Relaxed surfaces of La3InO (Pm-3m)

Miller indices refer to the conventional cell with roughly a = 5.2 Å. A slab's termination, or an adsorbate's site, needn't be the most stable one. Unless it was free, the lattice is the bulk crystal's, which may come from another functional.

A (100) slab (3 In, 9 La and 3 O atoms), relaxed in r2SCAN with the first 5 atoms held:
15
Lattice="5.0864 0 0 0 5.0864 0 0 0 28.356" pbc="T T F"
La 2.543 0 12.906
La 0 2.543 12.906
O 2.543 2.543 12.906
In 0 0 15.45
La 2.543 2.543 15.45
La 2.543 0 7.813
La 0 2.543 7.813
O 2.543 2.543 7.799
In 0 0 10.26
La 2.543 2.543 10.391
La 2.543 0 18.003
La 0 2.543 18.003
O 2.543 2.543 18.079
In 0 0 20.242
La 2.543 2.543 20.558

A (111) slab (10 In, 30 La and 10 O atoms), relaxed in r2SCAN:
50
Lattice="7.1932 0 0 0 12.459 0 0 0 30.3231" pbc="T T F"
O 0 12.448 8.309
La 1.799 1.059 9.182
La 5.394 1.059 9.182
La 3.597 4.114 9.194
La 1.744 7.276 9.226
La 5.449 7.276 9.226
La 0 10.356 9.186
In 0 4.186 9.404
In 3.597 10.345 9.431
O 3.597 2.128 10.731
O 0 8.266 10.773
In 3.597 6.224 12.146
In 0 0.006 12.189
La 3.597 0.017 12.211
La 1.805 3.129 12.225
La 5.388 3.129 12.225
La 1.795 9.328 12.234
La 5.399 9.328 12.234
La 0 6.224 12.251
O 0 4.146 13.722
O 3.597 10.389 13.69
La 0 2.077 15.162
In 3.597 2.077 15.162
La 1.803 5.191 15.169
La 5.39 5.191 15.169
In 0 8.306 15.162
La 3.597 8.306 15.162
La 1.803 11.421 15.154
La 5.39 11.421 15.154
O 0 0.007 16.601
O 3.597 6.223 16.633
La 1.805 1.024 18.098
La 5.388 1.024 18.098
In 0 4.147 18.134
La 3.597 4.136 18.112
La 1.795 7.284 18.089
La 5.399 7.284 18.089
La 0 10.388 18.072
In 3.597 10.388 18.177
O 3.597 2.025 19.592
O 0 8.346 19.551
In 3.597 6.267 20.892
In 0 12.426 20.92
La 3.597 0.039 21.13
La 1.799 3.094 21.141
La 5.394 3.094 21.141
La 0 6.256 21.137
La 1.744 9.336 21.097
La 5.449 9.336 21.097
O 0 4.164 22.014

A (110) slab (8 In, 24 La and 8 O atoms), relaxed in r2SCAN:
40
Lattice="7.1932 0 0 0 10.1728 0 0 0 30.0265" pbc="T T F"
La 1.817 7.63 7.994
La 5.376 7.63 7.994
La 3.597 0.183 9.528
La 3.597 4.904 9.528
O 3.597 7.63 9.642
In 0 5.288 9.688
In 0 9.971 9.688
O 3.597 2.543 9.775
La 1.762 2.543 11.392
La 5.431 2.543 11.392
La 1.852 7.63 11.486
La 5.341 7.63 11.486
La 0 0.019 13.223
In 3.597 0.022 13.178
O 0 2.543 13.21
La 0 5.068 13.223
In 3.597 5.064 13.178
O 0 7.63 13.244
La 1.804 2.543 14.995
La 5.389 2.543 14.995
La 1.793 7.63 15.032
La 5.4 7.63 15.032
O 3.597 2.543 16.783
In 0 5.108 16.849
La 3.597 5.105 16.804
O 3.597 7.63 16.816
In 0 10.151 16.849
La 3.597 10.154 16.804
La 1.744 2.543 18.54
La 5.449 2.543 18.54
La 1.835 7.63 18.635
La 5.359 7.63 18.635
In 3.597 0.202 20.339
In 3.597 4.885 20.339
O 0 7.63 20.251
O 0 2.543 20.385
La 0 5.269 20.498
La 0 9.99 20.498
La 1.779 2.543 22.032
La 5.414 2.543 22.032

A (221) slab (7 In, 21 La and 7 O atoms), relaxed in r2SCAN with the first 12 atoms held:
35
Lattice="7.1932 0 0 3.5966 10.7898 0 0 0 27.5082" pbc="T T F"
In 3.597 8.392 12.059
La 7.193 8.392 12.059
O 3.597 0 12.906
La 1.798 5.395 12.906
La 5.395 5.395 12.906
La 3.597 2.398 13.754
In 7.193 2.398 13.754
O 3.597 4.795 14.602
La 5.395 10.19 14.602
La 8.992 10.19 14.602
La 3.597 7.193 15.45
In 7.193 7.193 15.45
La 1.775 1.834 7.977
La 5.419 1.834 7.977
La 3.597 9.624 8.511
In 7.193 9.722 8.744
La 5.444 6.464 9.432
La 8.943 6.464 9.432
O 7.193 1.153 9.561
In 3.597 3.58 10.351
La 7.193 3.584 10.516
La 1.782 0.578 11.24
La 5.411 0.578 11.24
O 7.193 6.076 11.206
La 1.819 4.173 16.325
La 5.374 4.173 16.325
O 3.597 9.644 16.368
In 3.597 1.106 16.984
La 7.193 1.268 17.306
O 7.193 3.727 17.835
La 5.406 8.921 18.091
La 8.98 8.921 18.091
In 3.597 6.085 18.568
O 7.193 7.914 19.147
La 7.193 5.704 19.164
